Relaxed crystal structures

Ba2NbS4 (I4/mmm), relaxed in r2SCAN:
{"group": "I4/mmm", "cell": {"a": 4.813, "c": 15.893}, "sites": [["Ba", "4e", 0, 0, 0.3569], ["Nb", "2a", 0, 0, 0], ["S", "4c", 0, 0.5, 0], ["S", "4e", 0, 0, 0.1616]]}
